Relaxed surfaces of IrGeLiO4 (P4122)

Miller indices refer to the conventional cell with roughly a = 5.9 Å, c = 8.3 Å. A slab's termination, or an adsorbate's site, needn't be the most stable one. Unless it was free, the lattice is the bulk crystal's, which may come from another functional.

A (100) slab (8 Ge, 8 Ir, 8 Li and 32 O atoms), relaxed in r2SCAN:
56
Lattice="5.9627 0 0 0 8.4212 0 0 0 26.2454" pbc="T T F"
Ge 4.226 4.138 7.053
O 4.283 2.247 7.353
O 1.371 2.231 7.462
Ge 2.831 2.009 8.532
O 5.625 4.235 8.458
O 3.017 4.095 8.586
Ir 5.854 2.178 8.695
O 2.902 0.194 8.772
O 0.042 0.291 8.938
Li 1.384 5.046 8.921
Li 4.434 7.611 8.991
O 4.204 2.163 9.943
O 1.48 2.062 9.98
Ir 4.373 4.163 10.1
Ir 1.511 0.031 10.17
O 4.375 6.207 10.429
O 1.559 6.373 10.434
Li 4.476 1.026 11.587
Li 1.43 3.109 11.636
O 5.675 4.229 11.708
O 3.069 4.313 11.695
Ge 2.968 6.28 11.698
O 2.898 8.202 11.741
Ir 5.95 6.271 11.756
O 0.246 8.31 11.808
O 4.339 6.093 13.034
O 1.596 6.422 13.044
Ge 4.394 4.155 13.1
Ge 1.569 8.365 13.146
O 1.623 1.883 13.211
O 4.367 2.211 13.202
O 5.717 4.099 14.437
O 0.288 0.018 14.538
Ir 0.012 2.06 14.489
Ge 2.995 2.069 14.547
O 3.065 3.992 14.504
O 2.893 0.102 14.55
Li 4.533 7.319 14.609
Li 1.487 5.236 14.659
O 1.587 1.996 15.816
O 4.404 2.162 15.811
Ir 4.452 4.241 16.076
Ir 1.59 8.374 16.145
O 4.483 6.273 16.265
O 1.759 6.374 16.303
Li 4.579 0.836 17.324
Li 1.528 3.4 17.255
O 5.92 4.501 17.308
O 3.061 4.404 17.473
Ir 0.108 6.389 17.551
Ge 3.132 6.22 17.713
O 2.945 8.305 17.66
O 0.338 0.025 17.788
O 4.591 6.442 18.783
O 1.68 6.457 18.892
Ge 1.737 8.349 19.193

A (100) slab (8 Ge, 8 Ir, 8 Li and 32 O atoms), relaxed in r2SCAN:
56
Lattice="5.9627 0 0 0 8.4212 0 0 0 26.3695" pbc="T T F"
O 1.608 6.782 6.819
O 1.596 1.742 7.272
Ge 1.59 8.299 7.499
Li 1.5 5.163 8.009
Ge 3.009 2.152 8.621
Ir 5.915 2.15 8.583
O 0.236 0.062 8.725
O 2.977 0.113 8.715
O 2.957 3.967 8.706
O 5.671 4.035 8.679
Li 4.571 7.473 9.008
O 1.557 1.959 9.897
O 4.389 2.236 9.96
Ir 4.353 4.238 10.109
Ir 1.614 8.419 10.281
O 4.38 6.276 10.507
O 1.586 6.41 10.569
Li 1.42 3.192 11.576
Li 4.544 1.055 11.681
O 5.647 4.309 11.738
O 3.043 4.384 11.755
Ge 2.979 6.312 11.796
Ir 5.958 6.33 11.838
O 2.929 8.264 11.852
O 0.307 8.361 11.851
Ge 4.37 4.2 13.126
O 4.338 6.142 13.122
O 1.591 6.482 13.149
O 1.625 1.932 13.248
O 4.372 2.272 13.221
Ge 1.593 8.411 13.244
Ir 0.005 2.119 14.532
O 3.033 4.053 14.518
O 5.656 4.15 14.518
O 0.316 0.098 14.632
O 2.919 0.173 14.614
Ge 2.984 2.101 14.574
Li 1.419 5.266 14.688
Li 4.543 7.403 14.794
O 4.377 2.2 15.8
O 1.583 2.066 15.862
Ir 4.349 4.209 16.088
Ir 1.61 0.027 16.261
O 1.574 6.447 16.409
O 4.405 6.169 16.472
Li 1.392 3.263 17.362
O 5.727 4.273 17.644
O 2.986 4.323 17.654
Ge 2.954 6.362 17.749
O 0.291 8.246 17.69
O 3.006 8.178 17.664
Ir 0.048 6.361 17.787
Li 4.463 0.952 18.36
Ge 4.373 4.089 18.871
O 4.367 5.953 19.097
O 4.354 2.571 19.55

A (101) slab (12 Ge, 12 Ir, 12 Li and 48 O atoms), relaxed in r2SCAN with the first 34 atoms held:
84
Lattice="5.9627 0 0 0 10.3184 0 0 0 28.919" pbc="T T F"
Li 4.532 6.905 11.369
Li 1.43 1.676 11.467
Ge 1.587 5.15 12.026
Ir 4.343 10.309 12.026
Li 1.43 8.624 12.585
Li 4.532 3.394 12.684
O 0.313 4.402 13.205
O 2.919 4.486 13.243
O 1.604 6.701 13.2
O 4.358 6.964 13.387
O 5.65 9.449 13.363
O 3.043 9.514 13.429
O 4.375 1.47 13.458
O 1.588 1.586 13.539
Ir 0 6.081 14.354
Ge 2.981 6.062 14.381
Ge 2.981 0.792 14.538
Ir 1.62 3.427 14.459
Ge 4.376 8.586 14.459
Ir 0 0.773 14.565
O 1.588 5.268 15.38
O 4.375 5.384 15.461
O 3.043 7.659 15.49
O 4.358 10.209 15.532
O 5.65 7.723 15.556
O 1.604 0.154 15.719
O 2.919 2.368 15.676
O 0.313 2.452 15.714
Li 4.532 3.46 16.235
Li 1.43 8.549 16.334
Ge 1.587 1.704 16.893
Ir 4.343 6.864 16.893
Li 1.43 5.178 17.452
Li 4.532 10.267 17.55
Ir 4.625 3.612 7.062
Li 1.294 1.711 8.137
Li 4.431 6.878 8.17
O 5.549 2.598 8.478
O 4.331 4.908 8.525
O 4.262 0.065 8.624
O 2.907 7.841 8.614
O 2.857 2.603 8.667
O 1.507 5.073 8.699
O 1.4 10.265 8.654
O 0.043 7.808 8.76
Ge 2.828 9.467 9.479
Ge 4.201 1.71 9.589
Ge 2.877 4.202 9.614
Ir 1.502 6.905 9.624
Ir 5.834 9.503 9.646
Ir 5.894 4.23 9.698
O 4.273 3.366 10.637
O 1.469 8.691 10.632
O 3.002 0.786 10.735
O 5.601 0.952 10.672
O 4.219 8.794 10.688
O 2.877 5.819 10.756
O 1.514 3.618 10.868
O 0.239 5.867 10.889
O 0.292 0.931 18.062
O 2.871 0.99 18.073
O 1.575 3.225 18.067
O 4.379 3.47 18.244
O 5.634 6.006 18.198
O 3.046 6.058 18.254
O 4.365 8.35 18.31
O 1.584 8.439 18.382
Ir 5.95 2.607 19.236
Ge 3.015 2.615 19.338
Ir 1.601 10.281 19.308
Ge 4.374 5.08 19.388
Ge 2.975 7.616 19.383
Ir 5.945 7.627 19.399
O 1.594 1.778 20.216
O 4.448 1.761 20.15
O 5.827 4.276 20.206
O 3.025 4.201 20.261
O 4.36 6.742 20.35
O 2.913 9.205 20.524
O 1.587 6.991 20.551
O 0.293 9.294 20.594
Li 4.564 10.275 20.723
Li 1.465 5.058 20.802
Ge 1.587 8.531 21.788

A (001) slab (16 Ge, 16 Ir, 16 Li and 64 O atoms), relaxed in r2SCAN:
112
Lattice="8.4325 0 0 0 8.4325 0 0 0 31.1623" pbc="T T F"
Li 2.633 7.707 7.795
O 1.064 3.342 8.031
O 7.08 0.856 8.09
O 2.85 5.111 8.115
O 5.245 7.569 8.07
Ir 3.03 3.091 8.226
Ir 7.246 7.303 8.231
O 5.085 2.783 8.295
O 0.904 7.017 8.262
Ge 5.306 0.935 8.381
O 3.273 0.996 8.394
Ge 1.038 5.104 8.382
O 7.541 5.242 8.41
Li 8.374 2.054 8.978
Li 4.402 6.034 9.059
O 3.319 2.869 10.174
O 7.532 7.088 10.178
Ge 3.191 0.955 10.301
O 5.125 1.001 10.258
Ir 5.339 3.051 10.32
O 0.925 5.216 10.261
Ge 7.417 5.152 10.281
Ir 1.122 7.278 10.321
O 1.313 0.894 10.382
O 5.542 5.101 10.381
O 7.387 3.256 10.484
O 3.168 7.482 10.474
Li 6.397 0.019 11.413
Li 2.179 4.233 11.418
O 3.167 0.939 12.248
O 7.387 5.154 12.241
O 1.319 7.535 12.346
Ir 1.12 1.145 12.416
Ge 7.428 3.231 12.418
O 5.541 3.324 12.36
Ir 5.341 5.364 12.414
Ge 3.213 7.446 12.417
O 7.507 1.345 12.502
O 3.293 5.562 12.499
O 0.91 3.199 12.586
O 5.126 7.419 12.583
Li 4.2 2.195 13.478
Li 8.408 6.402 13.475
O 7.485 3.201 14.367
O 5.099 5.563 14.45
O 3.265 7.418 14.362
Ir 7.269 1.147 14.531
O 0.883 1.345 14.455
Ge 0.966 3.229 14.528
Ir 3.052 5.364 14.529
Ge 5.183 7.448 14.527
O 2.853 3.317 14.596
O 7.069 7.532 14.598
O 5.215 0.931 14.69
O 0.998 5.147 14.692
Li 2.001 0.002 15.582
Li 6.217 4.215 15.58
O 0.999 3.285 16.472
O 5.214 7.501 16.471
O 7.069 0.899 16.567
Ge 5.183 0.987 16.634
Ir 3.052 3.069 16.631
O 2.853 5.116 16.565
Ge 0.966 5.201 16.636
Ir 7.268 7.285 16.633
O 5.099 2.872 16.707
O 0.882 7.086 16.713
O 3.268 1.015 16.795
O 7.482 5.23 16.8
Li 8.417 2.022 17.685
Li 4.192 6.247 17.687
O 5.126 1.018 18.576
O 0.91 5.23 18.58
Ge 3.211 0.985 18.744
O 3.291 2.872 18.66
Ir 5.336 3.071 18.746
Ge 7.429 5.202 18.745
O 7.509 7.087 18.664
Ir 1.125 7.285 18.748
O 1.325 0.893 18.803
O 5.536 5.114 18.817
O 7.384 3.278 18.915
O 3.171 7.494 18.922
Li 2.181 4.197 19.749
Li 6.395 8.416 19.745
O 3.171 0.96 20.678
O 7.384 5.167 20.689
Ir 1.123 1.165 20.842
O 5.53 3.322 20.78
Ir 5.338 5.371 20.842
O 1.326 7.548 20.781
O 0.908 3.216 20.904
Ge 7.407 3.261 20.861
O 5.141 7.433 20.902
Ge 3.2 7.497 20.882
O 7.536 1.348 20.988
O 3.316 5.561 20.984
Li 0.185 6.615 22.103
Li 4.158 2.162 22.184
O 7.49 3.22 22.768
Ge 1.09 3.281 22.781
O 3.325 7.407 22.752
Ge 5.255 7.544 22.78
Ir 7.246 1.125 22.937
O 0.868 1.433 22.867
Ir 3.029 5.345 22.931
O 5.12 5.632 22.9
O 7.066 7.537 23.047
O 5.281 0.874 23.131
O 2.864 3.36 23.072
O 1.029 5.08 23.092
Li 6.849 4.942 23.368

A (102) slab (12 Ge, 12 Ir, 12 Li and 48 O atoms), relaxed in r2SCAN with the first 36 atoms held:
84
Lattice="5.9627 0 0 0 14.599 0 0 0 25.3495" pbc="T T F"
Li 4.532 14.025 10.53
Ge 4.376 4.851 10.565
Li 4.532 10.276 10.599
Ge 1.587 12.151 10.565
O 4.375 8.204 10.687
O 1.588 8.286 10.803
O 3.043 3.633 11.227
O 5.65 3.672 11.311
O 0.313 11.053 11.426
Ir 0 7.178 11.499
Ge 2.981 7.205 11.48
O 2.919 11.119 11.491
O 4.358 6.023 12.117
Li 1.43 0.64 12.249
O 1.604 13.221 12.188
Ir 4.343 2.416 12.284
Li 1.43 4.191 12.319
Ir 1.62 9.715 12.284
O 1.604 6.209 12.38
O 4.358 13.407 12.452
O 2.919 8.312 13.078
O 0.313 8.377 13.142
Ge 2.981 12.226 13.089
Ir 0 12.253 13.07
O 3.043 1.198 13.342
O 5.65 1.159 13.258
O 1.588 11.145 13.766
O 4.375 11.226 13.881
Li 4.532 5.406 14.039
Ge 1.587 7.28 14.004
Li 4.532 9.154 13.969
Ge 4.376 14.579 14.004
O 4.375 3.334 14.127
O 1.588 3.415 14.242
O 3.043 13.361 14.666
O 5.65 13.4 14.75
O 4.305 8.083 7.155
O 4.391 13.059 7.252
Li 4.454 0.4 7.376
O 1.58 13.114 7.41
Ir 5.89 12.059 8.101
Ge 3.056 12.221 8.141
O 2.961 1.212 8.239
O 0.1 1.147 8.289
Ir 4.29 7.396 8.704
O 4.289 11.007 8.692
Ir 1.543 0.025 8.855
O 1.461 3.528 9.047
O 1.594 11.1 8.978
O 4.342 3.635 9.053
Li 1.368 5.397 9.106
Li 2.001 9.201 9.124
Ge 2.905 2.51 9.572
Ir 5.903 2.448 9.686
O 0.275 13.203 9.673
O 2.89 13.27 9.703
O 5.582 6.09 9.811
O 3.065 6.123 9.912
O 1.526 1.369 10.384
O 4.3 1.455 10.487
O 2.924 6.184 14.839
Ge 2.988 2.326 14.931
Ir 5.953 2.302 14.939
O 0.331 6.172 14.886
Li 1.394 14.053 15.42
O 4.354 1.15 15.524
Ir 1.622 4.826 15.732
O 1.665 8.31 15.67
Ir 4.398 12.056 15.715
O 1.603 1.324 15.815
O 4.358 8.459 15.87
Li 1.651 10.357 15.884
Ge 3.058 7.144 16.435
O 2.935 3.406 16.534
Ir 0.013 7.371 16.55
O 5.851 10.961 16.512
O 0.312 3.497 16.607
O 3.331 10.839 16.932
Li 4.585 4.397 17.115
O 1.601 6.285 17.204
O 4.408 6.296 17.217
Ge 4.745 9.75 17.191
Ge 1.585 2.364 17.495
O 5.567 8.59 18.174
